Relaxed structures from a DFT study of interstitial H in amorphous In-Ga oxide (In:Ga = 1:2)

They can include metastable forms and reference structures, such as a clean host or a free molecule. Learned potentials proposed many of the starting structures, and made any amorphous part.

A periodic cell (Ga48HIn24O108, charge -1), relaxed in r2SCAN:
181
Lattice="13.1812 0 0 0 13.1812 0 0 0 13.1812" pbc="T T T"
O 5.874 10.726 0.025
O 8.025 8.585 0.207
In 1.259 8.727 0.231
In 3.713 10.855 0.225
Ga 8.262 0.533 0.258
O 1.638 1.879 0.516
O 2.909 4.499 0.461
O 7.878 5.276 0.642
O 8.502 11.946 0.725
Ga 4.891 0.592 1.026
In 7.054 3.357 1.047
In 11.937 6.538 1.026
O 5.246 7.335 0.972
Ga 9.659 8.709 0.976
O 8.774 2.087 1.074
O 3.345 12.755 1.081
H 12.286 0.609 1.368
O 1.634 10.623 1.44
Ga 10.455 11.728 1.406
Ga 6.888 11.335 1.467
In 7.231 7.052 1.583
Ga 0.61 12.208 1.641
O 4.71 2.328 1.652
In 10.977 1.809 1.852
O 12.243 11.294 2.043
O 9.348 7.268 2.072
O 2.181 8.092 2.093
Ga 2.429 4.844 2.189
O 10.043 10.036 2.208
Ga 1.288 2.038 2.308
O 12.842 2.919 2.344
O 12.538 8.074 2.285
O 4.181 10.09 2.279
O 5.771 12.604 2.325
O 0.695 5.616 2.397
O 11.132 5.233 2.549
O 10.1 13.12 2.524
O 7.242 10.027 2.631
In 4.302 7.82 2.793
O 1.153 0.298 2.925
Ga 12.093 9.752 3.036
O 6.639 3.53 3.065
Ga 2.347 9.982 3.124
O 2.44 3.225 3.165
Ga 12.649 4.467 3.26
O 3.5 5.852 3.267
Ga 0.893 7.489 3.273
O 6.243 7.361 3.429
Ga 4.666 11.499 3.394
Ga 9.916 6.233 3.511
In 4.709 2.75 3.662
Ga 8.697 10.175 3.679
O 10.361 2.213 3.881
O 0.653 9.529 3.931
O 2.919 11.635 4.071
Ga 9.575 0.36 4.233
O 8.3 5.69 4.164
O 7.905 1.156 4.301
In 8.154 3.369 4.419
O 3.35 8.881 4.382
O 11.217 9.982 4.627
Ga 1.74 12.945 4.612
Ga 7.462 7.243 4.749
O 8.743 8.597 4.662
O 8.764 11.716 4.68
O 10.915 6.99 4.822
O 5.835 11.471 4.805
O 5.044 0.958 4.855
O 1.138 6.712 4.907
Ga 6.689 13.17 4.947
O 12.45 4.365 5.08
O 4.488 4.006 5.271
In 2.914 5.443 5.253
Ga 11.241 2.913 5.489
O 0.312 12.184 5.452
O 12.705 1.712 5.63
O 2.383 1.117 5.691
O 9.667 3.924 5.704
Ga 10.445 8.61 5.68
In 13.053 10.159 5.901
O 10.347 0.225 5.964
In 12.528 6.319 5.954
Ga 3.13 8.714 6.16
Ga 12.17 13.148 6.324
O 7.235 3.307 6.387
O 3.753 6.966 6.424
Ga 4.022 0.816 6.487
O 6.882 7.544 6.506
O 12.139 8.398 6.579
O 1.923 4.371 6.732
In 1.047 2.455 6.842
Ga 5.484 3.637 6.765
In 5.62 11.08 6.817
In 9.294 11.694 6.8
O 7.177 12.75 6.757
O 1.666 9.558 6.853
O 9.464 9.569 7.006
O 4.512 9.374 7.248
O 11.656 11.347 7.165
Ga 8.924 3.406 7.345
Ga 5.355 6.831 7.338
O 4.985 2.024 7.479
O 10.877 2.857 7.52
O 4.274 12.475 7.495
Ga 8.002 8.686 7.65
O 5.204 5.053 7.881
O 0.034 6.405 7.91
O 10.456 7.047 7.95
O 12.282 0.641 8.069
O 8.752 1.694 8.149
O 7.17 10.327 8.069
In 6.763 1.081 8.245
Ga 1.241 5.105 8.313
Ga 10.453 1.034 8.527
O 2.044 1.548 8.471
Ga 12.069 7.842 8.454
O 0.234 3.56 8.583
O 8.541 4.628 8.708
Ga 1.445 9.902 8.694
O 12.827 9.576 8.92
O 1.763 11.711 8.934
O 9.915 12.367 8.937
Ga 11.673 3.511 9.031
O 8.061 7.574 9.041
Ga 11.59 11.05 9.016
O 5.238 7.401 9.106
Ga 4.309 8.992 9.123
Ga 9.537 6.176 9.246
In 0.625 0.214 9.389
O 2.316 5.609 9.638
O 2.603 8.888 9.593
Ga 6.767 11.141 9.707
In 3.67 12.162 9.662
O 6.587 2.547 9.786
O 10.972 4.953 9.848
O 5.022 10.549 9.837
In 4.391 5.284 9.877
O 6.668 12.932 9.864
O 4.213 0.938 9.955
O 11.056 2.028 10.078
Ga 2.833 2.125 10.066
Ga 7.566 3.995 10.179
O 11.955 7.544 10.349
Ga 7 7.048 10.423
O 10.633 10.137 10.4
O 12.397 12.184 10.366
O 6.369 5.336 10.555
O 3.437 3.593 11.01
O 8.78 6.404 11.046
O 7.892 10.593 11.041
O 1.41 1.278 11.093
In 9.593 11.864 11.099
In 5.795 1.355 11.28
In 12.199 5.752 11.289
Ga 11.627 8.965 11.435
O 6.049 8.245 11.498
Ga 10.017 2.227 11.605
O 8.782 3.614 11.584
O 0.353 4.199 11.575
O 9.073 0.626 11.747
O 3.859 6.306 11.659
O 3.073 11.985 11.697
In 2.053 5.362 11.838
O 13.156 9.813 12.119
Ga 12.683 11.598 12.094
Ga 6.997 9.609 12.305
In 0.087 2.339 12.442
O 3.989 1.383 12.542
Ga 9.111 5.279 12.46
Ga 4.533 7.703 12.525
O 5.867 3.308 12.553
Ga 2.41 0.299 12.656
O 3.216 8.967 12.692
O 0.484 6.779 12.777
O 10.938 11.703 12.779
O 11.29 2.358 12.91
O 10.893 5.376 12.859
Ga 4.073 3.186 13.016
O 11.014 8.267 13.043
O 0.628 12.687 13.024
O 6.452 0.543 13.11

A periodic cell (Ga48HIn24O108, charge -1), relaxed in HSE06:
181
Lattice="13.1812 0 0 0 13.1812 0 0 0 13.1812" pbc="T T T"
O 5.878 10.71 0.021
Ga 8.249 0.529 0.245
O 8.023 8.595 0.217
In 1.285 8.727 0.217
In 3.726 10.856 0.22
O 1.624 1.867 0.522
O 2.911 4.497 0.472
O 7.888 5.291 0.633
O 8.491 11.949 0.715
Ga 4.888 0.586 1.026
In 7.091 3.375 1.039
In 11.956 6.557 1.014
O 5.238 7.331 0.97
Ga 9.655 8.708 0.99
O 8.768 2.083 1.053
O 3.347 12.745 1.067
H 12.29 0.614 1.338
O 1.643 10.609 1.443
Ga 10.46 11.729 1.404
Ga 6.888 11.333 1.457
In 7.221 7.06 1.568
Ga 0.63 12.189 1.648
O 4.672 2.303 1.672
In 10.994 1.79 1.844
O 12.248 11.297 2.048
O 9.315 7.284 2.092
O 2.18 8.09 2.086
Ga 2.422 4.839 2.2
O 10.039 10.045 2.205
Ga 1.279 2.032 2.312
O 12.845 2.93 2.329
O 12.524 8.066 2.312
O 4.185 10.087 2.279
O 5.764 12.593 2.31
O 0.698 5.615 2.399
O 11.139 5.276 2.536
O 10.083 13.121 2.504
O 7.239 10.051 2.643
In 4.3 7.812 2.791
O 1.15 0.291 2.933
O 6.629 3.518 3.044
Ga 12.108 9.756 3.039
Ga 2.356 9.978 3.122
O 2.432 3.219 3.161
Ga 12.636 4.474 3.242
O 3.487 5.855 3.277
Ga 0.898 7.488 3.264
O 6.244 7.357 3.412
Ga 4.678 11.49 3.392
Ga 9.912 6.246 3.511
In 4.704 2.744 3.663
Ga 8.697 10.185 3.679
O 10.438 2.169 3.868
O 0.66 9.537 3.93
O 2.927 11.638 4.06
Ga 9.597 0.382 4.224
O 8.303 5.695 4.178
O 7.928 1.177 4.332
In 8.094 3.401 4.44
O 3.352 8.874 4.372
O 11.226 9.973 4.626
Ga 1.746 12.937 4.622
Ga 7.458 7.254 4.737
O 8.737 8.605 4.657
O 8.776 11.726 4.678
O 5.834 11.493 4.811
O 5.074 0.974 4.859
O 1.134 6.71 4.897
O 10.884 6.978 4.855
Ga 6.717 13.177 4.964
O 12.426 4.38 5.058
O 4.471 3.99 5.272
In 2.915 5.451 5.26
Ga 11.256 2.901 5.475
O 0.321 12.184 5.472
O 2.402 1.097 5.71
O 12.733 1.724 5.67
O 9.653 3.86 5.674
Ga 10.439 8.614 5.683
In 12.532 6.332 5.935
In 13.045 10.159 5.899
O 10.373 0.213 5.951
Ga 3.126 8.725 6.151
Ga 12.186 13.157 6.339
O 7.221 3.378 6.39
O 3.751 6.977 6.412
Ga 4.053 0.806 6.48
O 6.867 7.544 6.493
O 12.133 8.402 6.577
O 1.919 4.38 6.73
Ga 5.466 3.638 6.773
O 1.661 9.569 6.841
In 5.628 11.083 6.813
In 9.332 11.695 6.778
O 7.194 12.736 6.766
In 1.076 2.461 6.857
O 9.435 9.577 6.99
O 4.502 9.392 7.233
O 11.651 11.342 7.171
Ga 8.924 3.394 7.332
Ga 5.346 6.829 7.333
O 5.022 2.008 7.476
O 10.869 2.859 7.512
O 4.298 12.476 7.5
Ga 7.986 8.682 7.646
O 5.159 5.056 7.877
O 0.025 6.407 7.885
O 10.452 7.083 7.987
O 12.272 0.624 8.09
O 8.748 1.677 8.108
O 7.133 10.3 8.08
In 6.776 1.056 8.265
Ga 1.227 5.112 8.309
Ga 10.444 1.029 8.53
O 2.023 1.565 8.5
Ga 12.078 7.843 8.458
O 0.219 3.574 8.572
O 8.56 4.606 8.711
Ga 1.445 9.917 8.682
O 12.831 9.582 8.91
O 1.778 11.722 8.942
O 9.917 12.365 8.948
Ga 11.66 3.512 9.019
O 8.037 7.548 9.018
Ga 11.594 11.053 9.024
O 5.223 7.407 9.094
Ga 4.302 9.001 9.101
Ga 9.533 6.169 9.242
In 0.629 0.211 9.394
O 2.297 5.596 9.644
O 2.599 8.894 9.565
Ga 6.755 11.13 9.708
In 3.679 12.167 9.671
O 6.63 2.512 9.815
O 10.988 4.965 9.839
O 5.009 10.545 9.839
In 4.369 5.292 9.875
O 6.637 12.916 9.864
O 4.197 0.942 9.968
O 11.023 2.042 10.065
Ga 2.819 2.126 10.094
Ga 7.572 3.99 10.178
Ga 6.987 7.032 10.406
O 12.001 7.548 10.363
O 10.65 10.14 10.417
O 12.42 12.172 10.37
O 6.354 5.321 10.522
O 3.436 3.599 11.009
O 8.765 6.393 11.031
O 7.89 10.594 11.037
O 1.391 1.277 11.104
In 9.595 11.853 11.103
In 5.771 1.363 11.288
In 12.205 5.751 11.285
Ga 11.637 8.958 11.447
O 6.062 8.225 11.502
Ga 10.013 2.221 11.61
O 8.79 3.621 11.584
O 0.354 4.211 11.606
O 9.084 0.614 11.747
O 3.845 6.314 11.653
O 3.085 11.989 11.7
In 2.062 5.347 11.846
O 13.153 9.81 12.145
Ga 12.683 11.594 12.101
Ga 7.002 9.601 12.297
O 3.976 1.393 12.546
In 0.09 2.351 12.457
Ga 9.121 5.287 12.45
Ga 4.536 7.7 12.521
O 5.861 3.304 12.593
Ga 2.405 0.292 12.66
O 3.231 8.974 12.692
O 10.899 5.409 12.849
O 0.494 6.789 12.789
O 10.937 11.704 12.778
O 11.297 2.359 12.9
O 0.637 12.664 13.036
O 6.439 0.543 13.099
Ga 4.077 3.177 13.063
O 11.006 8.27 13.054

A periodic cell (Ga48HIn24O108, charge -1), relaxed in r2SCAN:
181
Lattice="13.1812 0 0 0 13.1812 0 0 0 13.1812" pbc="T T T"
O 5.866 10.751 0.028
O 0.534 12.74 0.053
O 8.037 8.615 0.215
In 1.304 8.653 0.157
In 3.68 10.823 0.238
Ga 8.215 0.591 0.269
O 1.622 1.96 0.498
O 2.872 4.522 0.451
O 7.85 5.311 0.643
Ga 9.697 8.694 0.946
O 8.518 12.085 0.92
In 11.961 6.458 1.028
O 5.248 7.364 0.958
Ga 4.829 0.584 1.059
O 8.7 2.175 1.076
In 6.956 3.437 1.077
O 3.276 12.732 1.128
O 1.713 10.44 1.313
Ga 10.473 11.775 1.412
Ga 6.872 11.372 1.468
In 7.22 7.111 1.594
O 4.641 2.323 1.691
Ga 0.755 12.039 1.815
In 10.74 2.161 1.875
O 2.172 7.816 1.943
O 12.249 11.215 1.924
O 9.351 7.265 2.055
Ga 2.392 4.94 2.166
O 10.015 10.056 2.169
Ga 1.286 2.121 2.293
O 12.732 2.846 2.295
O 0.588 5.55 2.325
O 12.479 8.02 2.262
O 4.145 10.124 2.331
O 5.752 12.623 2.334
O 10.462 0.125 2.461
O 11.044 5.116 2.53
O 7.19 10.035 2.612
In 4.234 7.84 2.753
O 1.133 0.439 2.937
Ga 12.081 9.715 2.985
O 6.624 3.524 3.104
O 2.363 3.331 3.176
Ga 0.897 7.518 3.238
Ga 2.305 10.166 3.226
Ga 12.607 4.414 3.253
O 3.542 5.834 3.262
H 1.056 11.449 3.346
O 6.202 7.397 3.428
Ga 4.753 11.482 3.448
Ga 9.895 6.215 3.489
Ga 8.672 10.173 3.622
In 4.693 2.75 3.69
O 10.275 2.342 3.921
O 0.629 9.363 3.913
Ga 9.648 0.377 4.148
O 7.954 1.136 4.215
O 8.274 5.693 4.156
O 3.241 8.874 4.343
O 3.111 11.711 4.281
In 8.163 3.373 4.453
O 8.731 8.6 4.61
O 11.231 9.991 4.589
O 8.876 11.747 4.553
Ga 1.747 12.954 4.575
Ga 7.434 7.255 4.733
O 1.129 6.624 4.827
O 10.902 6.988 4.784
O 5.981 11.452 4.814
O 5.111 0.969 4.893
Ga 6.754 0.009 4.957
O 12.421 4.37 5.07
In 2.913 5.427 5.226
O 4.485 3.989 5.296
Ga 11.22 2.954 5.564
Ga 10.425 8.618 5.631
O 0.368 12.217 5.561
O 2.409 1.136 5.684
O 12.688 1.752 5.664
O 9.647 3.971 5.787
O 10.374 0.266 5.898
In 12.536 6.344 5.908
In 13.029 10.178 5.872
Ga 3.118 8.718 6.138
Ga 12.179 0.003 6.34
O 7.228 3.233 6.41
O 3.756 6.971 6.389
Ga 4.038 0.793 6.484
O 6.875 7.549 6.499
O 12.11 8.411 6.547
O 1.938 4.376 6.729
In 9.349 11.718 6.723
In 1.085 2.455 6.835
Ga 5.479 3.611 6.787
O 1.636 9.546 6.818
In 5.642 11.077 6.811
O 7.272 12.747 6.755
O 9.417 9.59 6.942
O 4.49 9.391 7.229
O 11.596 11.362 7.154
Ga 5.345 6.828 7.326
Ga 8.902 3.391 7.394
O 4.971 2.009 7.513
O 4.347 12.488 7.534
O 10.861 2.836 7.573
Ga 7.994 8.689 7.648
O 5.212 5.049 7.879
O 0.031 6.428 7.871
O 10.432 7.071 7.939
O 12.261 0.622 8.105
O 7.127 10.296 8.109
O 8.746 1.694 8.23
In 6.755 1.06 8.264
Ga 1.232 5.124 8.287
Ga 12.052 7.859 8.422
O 2.011 1.534 8.498
Ga 10.455 1.045 8.591
O 0.23 3.577 8.554
O 8.517 4.626 8.734
Ga 1.433 9.898 8.658
O 12.809 9.604 8.877
O 1.777 11.7 8.912
O 8.055 7.565 9.033
Ga 11.579 11.073 9.03
O 9.932 12.389 8.978
Ga 11.69 3.521 9.055
O 5.226 7.399 9.094
Ga 4.293 8.989 9.107
Ga 9.525 6.18 9.232
In 0.618 0.176 9.402
O 2.578 8.861 9.544
O 2.313 5.591 9.622
Ga 6.74 11.129 9.733
In 3.653 12.142 9.709
O 6.568 2.537 9.818
O 10.963 4.971 9.83
In 4.389 5.271 9.871
O 4.993 10.528 9.881
O 6.635 12.922 9.883
O 4.179 0.92 9.993
O 11.091 2.048 10.146
Ga 2.795 2.101 10.089
Ga 7.558 3.98 10.205
O 11.968 7.571 10.315
Ga 7.005 7.038 10.421
O 10.612 10.135 10.388
O 12.418 12.164 10.43
O 6.365 5.329 10.569
O 3.394 3.569 11.028
O 8.786 6.404 11.05
O 1.372 1.239 11.121
O 7.876 10.624 11.079
In 9.591 11.875 11.091
In 5.755 1.353 11.306
In 12.17 5.789 11.276
Ga 11.632 8.983 11.418
O 0.299 4.187 11.517
O 6.068 8.233 11.493
Ga 10.01 2.21 11.643
O 8.791 3.609 11.609
O 3.856 6.271 11.649
O 2.971 11.975 11.734
O 9.027 0.638 11.767
In 2.03 5.339 11.808
O 13.143 9.821 12.131
Ga 12.69 11.612 12.196
Ga 6.978 9.607 12.319
In 0.068 2.358 12.408
Ga 9.099 5.291 12.474
Ga 4.544 7.671 12.497
O 3.948 1.351 12.584
O 5.798 3.31 12.581
O 3.256 8.952 12.603
Ga 2.334 0.286 12.722
O 0.467 6.734 12.705
O 10.899 11.733 12.774
O 10.897 5.294 12.861
O 11.289 2.15 12.994
Ga 3.994 3.167 13.03
O 11.008 8.199 12.989
O 6.413 0.548 13.138

A periodic cell (Ga48HIn24O108, charge -1), relaxed in HSE06:
181
Lattice="13.1812 0 0 0 13.1812 0 0 0 13.1812" pbc="T T T"
O 5.872 10.742 0.022
O 0.544 12.719 0.062
O 8.035 8.626 0.221
In 1.326 8.662 0.15
In 3.688 10.83 0.243
Ga 8.203 0.587 0.257
O 1.595 1.948 0.511
O 2.875 4.523 0.454
O 7.865 5.327 0.63
O 8.508 12.089 0.914
In 11.996 6.473 1.017
O 5.241 7.361 0.952
Ga 9.693 8.69 0.956
Ga 4.827 0.59 1.064
O 8.71 2.165 1.062
In 7.004 3.457 1.068
O 3.286 12.732 1.118
O 1.723 10.442 1.324
Ga 10.468 11.766 1.409
Ga 6.868 11.372 1.461
In 7.21 7.118 1.576
O 4.612 2.311 1.716
Ga 0.749 12.032 1.825
In 10.746 2.129 1.871
O 2.17 7.833 1.943
O 12.241 11.206 1.922
O 9.314 7.285 2.073
Ga 2.383 4.929 2.17
O 9.999 10.063 2.165
Ga 1.268 2.118 2.305
O 12.714 2.846 2.3
O 0.587 5.548 2.309
O 12.469 8.013 2.285
O 4.155 10.118 2.326
O 5.746 12.617 2.325
O 10.453 0.114 2.458
O 11.055 5.165 2.516
O 7.177 10.058 2.626
In 4.234 7.831 2.749
O 1.131 0.437 2.949
Ga 12.1 9.717 2.991
O 6.651 3.502 3.085
O 2.336 3.334 3.174
Ga 12.595 4.425 3.236
Ga 0.901 7.525 3.236
Ga 2.313 10.157 3.215
O 3.521 5.84 3.264
O 6.205 7.384 3.408
H 1.024 11.447 3.361
Ga 4.758 11.475 3.443
Ga 9.895 6.234 3.486
Ga 8.667 10.171 3.619
In 4.732 2.743 3.693
O 10.284 2.334 3.908
O 0.637 9.365 3.915
Ga 9.651 0.377 4.148
O 7.962 1.135 4.243
O 8.286 5.69 4.164
O 3.102 11.706 4.248
O 3.246 8.87 4.333
In 8.168 3.377 4.455
O 8.724 8.602 4.607
O 11.24 9.982 4.587
O 8.882 11.742 4.552
Ga 1.743 12.944 4.583
Ga 7.433 7.251 4.718
O 1.122 6.615 4.812
O 10.88 6.982 4.811
O 5.963 11.468 4.826
O 5.127 0.976 4.899
Ga 6.763 0.007 4.978
O 12.402 4.383 5.05
In 2.912 5.425 5.224
O 4.477 3.972 5.289
Ga 11.23 2.953 5.556
Ga 10.421 8.622 5.632
O 0.363 12.213 5.576
O 2.414 1.109 5.713
O 12.699 1.762 5.696
O 9.651 3.941 5.783
O 10.391 0.249 5.884
In 12.537 6.354 5.891
In 13.021 10.178 5.874
Ga 3.111 8.722 6.125
Ga 12.184 0.009 6.353
O 7.228 3.286 6.393
O 3.748 6.974 6.375
Ga 4.057 0.787 6.485
O 6.86 7.543 6.481
O 12.105 8.415 6.545
O 1.934 4.376 6.721
In 9.37 11.71 6.699
In 1.102 2.457 6.847
Ga 5.479 3.612 6.783
O 1.634 9.558 6.807
In 5.641 11.074 6.813
O 7.286 12.727 6.765
O 9.39 9.59 6.927
O 4.48 9.397 7.212
O 11.579 11.358 7.162
Ga 5.334 6.824 7.314
Ga 8.899 3.38 7.386
O 5.013 1.996 7.506
O 4.364 12.488 7.536
O 10.853 2.824 7.575
Ga 7.977 8.679 7.639
O 0.027 6.431 7.846
O 5.181 5.048 7.869
O 10.432 7.099 7.974
O 12.257 0.603 8.122
O 7.097 10.27 8.113
O 8.741 1.675 8.193
In 6.766 1.035 8.285
Ga 1.222 5.129 8.276
Ga 12.063 7.862 8.425
O 1.991 1.557 8.526
O 0.213 3.593 8.537
Ga 10.451 1.042 8.6
Ga 1.434 9.915 8.646
O 8.534 4.603 8.742
O 12.813 9.613 8.863
O 1.794 11.712 8.924
Ga 11.677 3.523 9.046
O 8.03 7.537 9.008
Ga 11.582 11.08 9.04
O 9.942 12.392 9.007
O 5.209 7.4 9.077
Ga 4.286 8.993 9.085
Ga 9.523 6.173 9.229
In 0.625 0.175 9.408
O 2.576 8.871 9.521
O 2.3 5.575 9.62
Ga 6.731 11.117 9.73
In 3.662 12.144 9.725
O 10.98 4.984 9.826
O 6.611 2.502 9.851
In 4.371 5.284 9.861
O 4.983 10.524 9.871
O 6.606 12.904 9.883
O 4.165 0.922 10.007
Ga 2.786 2.104 10.115
O 11.069 2.061 10.142
Ga 7.563 3.975 10.211
O 12.013 7.578 10.325
Ga 6.996 7.024 10.406
O 10.631 10.139 10.407
O 12.446 12.153 10.433
O 6.352 5.317 10.539
O 3.403 3.578 11.025
O 8.773 6.397 11.035
O 1.359 1.244 11.133
O 7.875 10.625 11.073
In 9.594 11.866 11.097
In 5.733 1.36 11.315
In 12.183 5.794 11.269
Ga 11.645 8.977 11.43
O 0.306 4.201 11.54
O 6.078 8.22 11.492
O 8.804 3.617 11.614
O 3.844 6.286 11.635
Ga 10.011 2.207 11.652
O 2.99 11.987 11.744
O 9.039 0.631 11.773
In 2.04 5.334 11.809
O 13.144 9.819 12.155
Ga 12.691 11.61 12.202
Ga 6.981 9.602 12.31
In 0.074 2.374 12.414
Ga 9.117 5.302 12.463
Ga 4.545 7.674 12.491
O 3.936 1.372 12.594
O 5.803 3.31 12.62
O 3.268 8.963 12.608
Ga 2.331 0.285 12.734
O 0.484 6.747 12.707
O 10.9 11.741 12.773
O 10.91 5.335 12.85
O 11.3 2.16 12.991
O 11.006 8.207 13.001
O 6.402 0.556 13.131
Ga 4.007 3.173 13.064

A periodic cell (Ga48HIn24O108, charge -1), relaxed in r2SCAN:
181
Lattice="13.1812 0 0 0 13.1812 0 0 0 13.1812" pbc="T T T"
O 5.947 10.721 0.094
In 1.304 8.716 0.191
O 8.175 8.724 0.232
In 3.783 10.85 0.221
Ga 8.219 0.614 0.256
O 2.908 4.5 0.446
O 1.631 1.918 0.483
O 7.94 5.47 0.573
O 8.489 12.123 0.94
Ga 4.893 0.61 0.994
O 8.752 2.216 1.028
In 7.073 3.582 1.005
In 11.586 6.764 0.987
O 5.393 7.42 0.965
Ga 9.771 9.217 1.08
O 3.337 12.755 1.074
O 1.717 10.541 1.427
Ga 10.413 11.607 1.39
O 4.612 2.329 1.637
In 7.424 7.281 1.597
Ga 6.937 11.303 1.574
Ga 0.719 12.074 1.655
In 10.788 2.088 1.792
O 9.665 7.512 2.015
O 12.28 11.23 2.004
O 2.3 8.056 2.085
Ga 2.501 4.769 2.193
O 12.716 8.08 2.182
Ga 1.275 2.009 2.269
O 12.76 2.814 2.29
O 4.244 10.121 2.301
O 5.779 12.629 2.284
O 10.471 0.051 2.439
O 0.778 5.507 2.379
O 11.128 5.241 2.453
O 7.383 9.914 2.643
In 4.411 7.774 2.792
O 1.078 0.271 2.887
O 6.635 3.465 3.023
Ga 12.323 9.715 3.041
Ga 12.629 4.447 3.15
Ga 0.996 7.293 3.123
Ga 2.45 9.909 3.145
O 2.399 3.167 3.176
O 3.589 5.788 3.252
O 6.38 7.424 3.427
Ga 4.66 11.588 3.377
Ga 9.978 6.346 3.472
In 4.696 2.756 3.637
O 8.382 5.54 3.811
O 10.306 2.365 3.851
O 0.759 9.624 3.968
Ga 9.736 0.508 4.093
O 7.986 1.05 4.106
O 2.937 11.662 4.061
In 8.196 3.377 4.354
O 3.477 8.857 4.4
Ga 7.751 9.785 4.402
O 11.22 9.926 4.487
H 9.847 10.88 4.51
Ga 1.734 12.953 4.585
O 11.094 6.975 4.737
O 8.789 8.178 4.698
O 8.946 11.276 4.705
O 5.97 11.525 4.686
O 5.027 0.959 4.802
O 1.234 6.729 4.834
Ga 7.429 6.831 4.798
Ga 6.68 0.097 4.901
O 12.479 4.395 4.985
O 4.484 3.968 5.275
In 2.963 5.452 5.258
O 0.3 12.225 5.426
Ga 11.263 3.038 5.521
O 12.671 1.766 5.608
Ga 10.483 8.545 5.639
O 2.388 1.097 5.691
O 9.654 3.993 5.712
O 10.356 0.146 5.8
In 12.668 6.339 5.913
In 13.083 10.203 5.911
O 6.911 9.348 6.013
Ga 3.184 8.727 6.18
Ga 12.165 0.01 6.306
O 7.244 3.172 6.336
O 6.742 6.307 6.341
Ga 4.037 0.769 6.477
O 3.677 6.958 6.514
O 12.203 8.424 6.517
O 7.284 12.835 6.641
O 1.875 4.413 6.697
In 1.049 2.484 6.822
Ga 5.511 3.623 6.761
O 1.692 9.562 6.838
In 5.772 10.999 6.762
In 9.277 11.76 6.909
O 9.627 9.638 6.958
O 11.707 11.426 7.166
Ga 8.913 3.424 7.319
Ga 5.298 6.61 7.343
O 4.455 9.461 7.323
O 5.018 1.978 7.434
O 4.425 12.435 7.45
O 10.901 2.928 7.523
Ga 8.015 8.97 7.513
O 10.52 7.085 7.842
O 0.098 6.449 7.887
O 12.308 0.723 8.044
O 4.964 4.875 7.972
In 6.798 1.097 8.203
O 8.8 1.723 8.159
O 7.459 10.664 8.199
Ga 1.292 5.138 8.329
O 2.065 1.583 8.438
Ga 12.114 7.885 8.401
Ga 10.512 1.128 8.586
O 0.259 3.6 8.583
O 8.551 4.666 8.652
O 7.973 7.649 8.735
Ga 1.505 9.918 8.671
O 12.874 9.624 8.865
O 1.828 11.741 8.865
Ga 11.697 3.62 9.026
Ga 11.653 11.094 9.008
O 9.988 12.475 8.956
Ga 9.528 6.255 9.095
O 5.248 7.376 9.062
Ga 4.342 8.994 9.133
In 0.676 0.221 9.329
In 3.723 12.129 9.646
O 6.579 2.608 9.737
O 2.322 5.642 9.691
O 2.644 8.969 9.665
O 10.983 5.067 9.802
Ga 6.817 11.258 9.804
O 4.21 0.922 9.932
O 5.111 10.551 9.86
O 6.695 13.048 9.895
Ga 2.848 2.12 10.046
In 4.4 5.216 9.97
O 11.095 2.14 10.12
Ga 7.578 4.043 10.12
Ga 6.965 7.144 10.203
O 11.986 7.633 10.298
O 10.672 10.228 10.38
O 12.469 12.23 10.354
O 6.419 5.405 10.511
O 8.775 6.566 10.853
O 3.426 3.567 11.027
O 1.42 1.267 11.07
In 9.655 11.967 11.088
In 5.798 1.41 11.239
O 7.936 10.743 11.154
In 12.22 5.855 11.267
Ga 11.659 9.04 11.407
O 8.797 3.714 11.546
O 0.34 4.26 11.549
O 6.126 8.287 11.452
Ga 10.014 2.304 11.629
O 3.913 6.297 11.717
O 3.059 11.972 11.695
O 9.048 0.721 11.754
In 2.039 5.455 11.873
O 0.002 9.892 12.126
Ga 12.693 11.672 12.107
Ga 9.072 5.46 12.297
Ga 7.064 9.627 12.32
In 0.128 2.4 12.352
O 3.99 1.377 12.516
Ga 4.633 7.714 12.524
Ga 2.406 0.295 12.648
O 5.849 3.375 12.559
O 0.505 6.835 12.712
O 3.288 8.961 12.694
O 10.844 5.444 12.763
O 10.964 11.93 12.765
O 11.339 2.234 12.939
Ga 4.054 3.176 13.014
O 10.95 8.413 12.978
O 6.437 0.605 13.071
O 0.581 12.766 13.123
